Relaxed structures from a DFT study of CpH adsorbed on bare Ir(111)

They can include metastable forms and reference structures, such as a clean host or a free molecule. Learned potentials proposed many of the starting structures, and made any amorphous part.

A slab (C5H6Ir64), relaxed in rev-vdW-DF2 with the first 32 atoms held:
75
Lattice="10.9141 0 0 -5.4571 9.4519 0 0 0 28.182" pbc="T T F"
Ir 0 1.575 5.033
Ir 2.729 1.575 5.033
Ir 5.457 1.575 5.033
Ir 8.186 1.575 5.033
Ir -1.364 3.938 5.033
Ir 1.364 3.938 5.033
Ir 4.092 3.938 5.033
Ir 6.821 3.938 5.033
Ir -2.729 6.302 5.033
Ir 0 6.302 5.033
Ir 2.729 6.302 5.033
Ir 5.457 6.302 5.033
Ir -4.092 8.664 5.033
Ir -1.364 8.664 5.033
Ir 1.364 8.664 5.033
Ir 4.092 8.664 5.033
Ir 1.364 0.788 7.26
Ir 4.092 0.788 7.26
Ir 6.821 0.788 7.26
Ir 9.55 0.788 7.26
Ir 0 3.15 7.26
Ir 2.729 3.15 7.26
Ir 5.457 3.15 7.26
Ir 8.186 3.15 7.26
Ir -1.364 5.514 7.26
Ir 1.364 5.514 7.26
Ir 4.092 5.514 7.26
Ir 6.821 5.514 7.26
Ir -2.729 7.877 7.26
Ir 0 7.877 7.26
Ir 2.729 7.877 7.26
Ir 5.457 7.877 7.26
Ir -1.361 2.359 9.446
Ir 6.824 2.356 9.449
Ir -2.723 4.725 9.446
Ir 5.456 4.724 9.449
Ir -2.712 9.445 9.45
Ir 5.455 9.444 9.442
Ir 1.373 2.378 9.455
Ir 4.099 2.362 9.455
Ir 0.006 4.734 9.462
Ir 2.727 4.743 9.463
Ir -4.087 7.086 9.451
Ir -1.337 7.075 9.479
Ir 1.362 7.086 9.492
Ir 4.079 7.082 9.46
Ir 0.017 9.434 9.467
Ir 2.725 9.439 9.458
Ir 0.004 1.571 11.634
Ir 2.728 1.575 11.636
Ir 5.458 1.588 11.637
Ir 8.188 1.584 11.635
Ir -1.385 3.915 11.63
Ir 1.363 3.899 11.626
Ir 4.105 3.932 11.638
Ir 6.822 3.933 11.636
Ir -2.763 6.291 11.631
Ir 5.464 6.297 11.636
Ir -4.092 8.67 11.635
Ir -1.386 8.684 11.625
Ir 4.13 8.681 11.622
Ir 2.761 6.325 11.72
Ir 1.388 8.686 11.729
Ir -0.054 6.281 11.803
C 2.154 6.735 13.728
C 0.987 5.825 13.785
C 1.565 8.135 13.788
H 1.089 4.764 14.034
C -0.225 6.57 13.959
H -0.55 8.756 14.129
H -1.132 6.101 14.345
H 2.204 8.878 14.28
H 3.015 6.498 14.368
C 0.17 7.966 14.403
H 0.247 7.967 15.512

A slab (C5H6Ir64), relaxed in vdW-DF2 with the first 32 atoms held:
75
Lattice="11.2731 0 0 -5.6365 9.7628 0 0 0 29.1088" pbc="T T F"
Ir 0 1.627 5.198
Ir 2.818 1.627 5.198
Ir 5.637 1.627 5.198
Ir 8.455 1.627 5.198
Ir -1.409 4.068 5.198
Ir 1.409 4.068 5.198
Ir 4.227 4.068 5.198
Ir 7.045 4.068 5.198
Ir -2.818 6.509 5.198
Ir 0 6.509 5.198
Ir 2.818 6.509 5.198
Ir 5.637 6.509 5.198
Ir -4.227 8.949 5.198
Ir -1.409 8.949 5.198
Ir 1.409 8.949 5.198
Ir 4.227 8.949 5.198
Ir 1.409 0.814 7.499
Ir 4.227 0.814 7.499
Ir 7.045 0.814 7.499
Ir 9.864 0.814 7.499
Ir 0 3.254 7.499
Ir 2.818 3.254 7.499
Ir 5.637 3.254 7.499
Ir 8.455 3.254 7.499
Ir -1.409 5.695 7.499
Ir 1.409 5.695 7.499
Ir 4.227 5.695 7.499
Ir 7.045 5.695 7.499
Ir -2.818 8.136 7.499
Ir 0 8.136 7.499
Ir 2.818 8.136 7.499
Ir 5.637 8.136 7.499
Ir -2.813 4.882 9.749
Ir 5.63 9.755 9.744
Ir -1.409 2.439 9.751
Ir 4.232 2.442 9.76
Ir 7.046 2.434 9.754
Ir 1.415 2.458 9.753
Ir 0.008 4.895 9.773
Ir 2.813 4.907 9.772
Ir 5.632 4.881 9.754
Ir -4.224 7.319 9.757
Ir -1.372 7.303 9.8
Ir 1.407 7.321 9.805
Ir 4.205 7.312 9.77
Ir 0.022 9.741 9.775
Ir 2.81 9.749 9.765
Ir -2.801 9.754 9.751
Ir 0.005 1.623 12.012
Ir 2.815 1.627 12.013
Ir 5.635 1.643 12.016
Ir 8.456 1.64 12.016
Ir -1.431 4.042 12.012
Ir 1.408 4.014 11.994
Ir 4.237 4.062 12.019
Ir 7.045 4.064 12.016
Ir -2.864 6.497 12.013
Ir 5.64 6.503 12.017
Ir -4.229 8.958 12.013
Ir -1.441 8.976 11.998
Ir 4.27 8.971 11.998
Ir 2.848 6.542 12.133
Ir 1.439 8.985 12.145
Ir -0.077 6.486 12.225
C 2.205 6.993 14.2
C 1.049 6.08 14.32
C 1.618 8.401 14.251
H 1.159 5.023 14.523
C -0.164 6.805 14.48
H -0.514 8.995 14.602
H 2.253 9.14 14.735
H 3.088 6.773 14.798
H -1.062 6.337 14.863
C 0.213 8.231 14.883
H 0.304 8.259 15.983
